Relaxed structures: Fm-3m Cu(110) on I-43m Pd16S7(110)

6 cells of Cu(110) on 1 of Pd16S7(110), with [1-10] along [1-1-1]; the film is strained by +2.4% and +2.4% in the plane and −1.4% along its normal. The learned potential PET-MAD placed the film on the substrate, for up to three pairs of terminations. DFT then relaxed up to 6 Å on each side of the interface, with the rest of the substrate held and the rest of the film rigid, and the same atoms of each slab alone.

The strained slab of Fm-3m Cu(110) alone (Cu60), relaxed in r2SCAN+rVV10:
60
Lattice="7.7564 0 0 -2.5854 7.3128 0 0 0 24" pbc="T T F"
Cu 0.837 2.409 6.513
Cu 3.422 2.408 6.513
Cu 6.008 2.408 6.513
Cu -1.749 6.064 6.514
Cu 0.836 6.064 6.514
Cu 3.423 6.064 6.513
Cu 2.129 0.58 7.6
Cu 4.715 0.58 7.6
Cu 7.3 0.581 7.6
Cu -0.457 4.237 7.601
Cu 2.13 4.237 7.6
Cu 4.715 4.236 7.6
Cu 0.834 2.409 8.899
Cu 3.42 2.409 8.899
Cu 6.005 2.409 8.899
Cu -1.751 6.065 8.899
Cu 0.835 6.065 8.899
Cu 3.42 6.065 8.899
Cu 2.125 0.581 10.12
Cu 4.711 0.581 10.12
Cu 7.296 0.581 10.12
Cu -0.46 4.237 10.12
Cu 2.125 4.237 10.12
Cu 4.711 4.237 10.12
Cu 0.83 2.409 11.362
Cu 3.416 2.409 11.362
Cu 6.001 2.409 11.363
Cu -1.755 6.065 11.363
Cu 0.83 6.065 11.362
Cu 3.416 6.065 11.362
Cu 2.122 0.581 12.616
Cu 4.707 0.581 12.616
Cu 7.293 0.581 12.616
Cu -0.464 4.237 12.616
Cu 2.122 4.237 12.616
Cu 4.707 4.237 12.616
Cu 0.831 2.409 13.837
Cu 3.417 2.409 13.837
Cu 6.002 2.409 13.837
Cu -1.754 6.065 13.837
Cu 0.831 6.065 13.837
Cu 3.417 6.065 13.837
Cu 2.127 0.581 15.047
Cu 4.712 0.581 15.047
Cu 7.298 0.581 15.047
Cu -0.459 4.237 15.047
Cu 2.127 4.237 15.047
Cu 4.712 4.237 15.047
Cu 0.832 2.406 16.344
Cu 3.417 2.406 16.344
Cu 6.003 2.406 16.344
Cu -1.754 6.063 16.344
Cu 0.832 6.063 16.344
Cu 3.417 6.063 16.344
Cu 2.123 0.578 17.434
Cu 4.709 0.578 17.434
Cu 7.294 0.578 17.434
Cu -0.462 4.234 17.434
Cu 2.123 4.234 17.434
Cu 4.709 4.234 17.434

The interface (Cu60Pd32S14), relaxed in r2SCAN+rVV10:
106
Lattice="7.7564 0 0 -2.5854 7.3128 0 0 0 38.4" pbc="T T F"
Pd 0.542 0.77 7.359
Pd 3.704 0.82 7.417
Pd -0.457 3.764 7.418
S 4.38 6.198 7.636
Pd 2.138 3.016 8.04
Pd 4.721 4.003 8.308
Pd 2.197 5.784 8.311
S 5.205 1.847 8.702
S 0.001 5.52 8.708
Pd 2.097 0.311 9.516
Pd -0.41 2.081 9.518
Pd 4.67 6.606 9.925
S 1.755 2.487 10.205
Pd 4.748 0.34 10.391
Pd -1.269 4.586 10.397
Pd 3.136 4.433 10.532
Pd 3.206 1.926 12.049
S 5.028 3.682 11.993
S 1.785 5.975 11.988
S 5.14 7.279 12.036
Pd 6.428 1.842 12.058
Pd 0.748 3.666 12.053
Pd -0.419 6.679 12.057
Pd 3.185 4.505 13.507
Pd 4.744 0.273 13.608
Pd -1.324 4.563 13.608
S 1.804 2.539 14.042
Pd 4.746 6.714 14.179
Pd 2.154 0.323 14.651
Pd -0.375 2.19 14.688
S 5.196 1.832 15.166
S -0.021 5.465 15.24
Pd 2.176 5.794 15.733
Pd 4.75 3.956 15.756
Pd 2.148 3.108 16.259
S 4.387 6.137 16.36
Pd 3.798 0.957 16.712
Pd 0.604 0.851 16.872
Pd -0.461 3.993 16.942
Pd 5.931 0.06 18.057
S 2.418 0.046 18.297
S -0.638 2.201 18.445
Pd 4.917 2.853 18.436
S 2.663 3.637 18.446
Pd 1.309 5.605 18.396
Pd -2.03 5.828 18.561
Cu 4.14 0.62 19.936
Cu -0.935 4.078 19.997
Cu 4.075 4.46 20.121
Cu 1.545 0.637 20.207
Cu 6.785 0.65 20.251
Cu 1.536 4.045 20.309
Cu 0.27 6.006 21.225
Cu 5.367 2.448 21.26
Cu 2.79 6.134 21.27
Cu 5.464 6.063 21.291
Cu 2.885 2.37 21.365
Cu 0.251 2.377 21.466
Cu 4.125 0.57 22.497
Cu -1.041 4.244 22.513
Cu 4.12 4.272 22.547
Cu 1.552 0.557 22.597
Cu 6.7 0.565 22.62
Cu 1.551 4.254 22.64
Cu 2.842 2.414 23.818
Cu 5.421 2.421 23.772
Cu 0.251 6.072 23.78
Cu 2.834 6.075 23.808
Cu 5.427 6.054 23.802
Cu 0.253 2.414 23.864
Cu 1.549 0.574 25.048
Cu 4.134 0.587 25.015
Cu -1.041 4.245 25.022
Cu 4.134 4.24 25.035
Cu 6.718 0.58 25.055
Cu 1.545 4.25 25.068
Cu 0.255 2.413 26.3
Cu 2.841 2.413 26.3
Cu 5.426 2.413 26.3
Cu 0.255 6.069 26.3
Cu 2.841 6.069 26.3
Cu 5.426 6.069 26.3
Cu 1.55 0.585 27.521
Cu 4.136 0.585 27.521
Cu 6.721 0.585 27.521
Cu -1.035 4.241 27.521
Cu 1.55 4.241 27.521
Cu 4.136 4.241 27.521
Cu 0.26 2.413 28.732
Cu 2.846 2.413 28.732
Cu 5.431 2.413 28.732
Cu 0.26 6.069 28.732
Cu 2.846 6.069 28.732
Cu 5.431 6.069 28.732
Cu 1.551 0.582 30.029
Cu 4.136 0.582 30.029
Cu 6.722 0.582 30.029
Cu -1.035 4.239 30.029
Cu 1.551 4.239 30.029
Cu 4.136 4.239 30.029
Cu 0.257 2.41 31.119
Cu 2.842 2.41 31.119
Cu 5.428 2.41 31.119
Cu 0.257 6.066 31.119
Cu 2.842 6.066 31.119
Cu 5.428 6.066 31.119
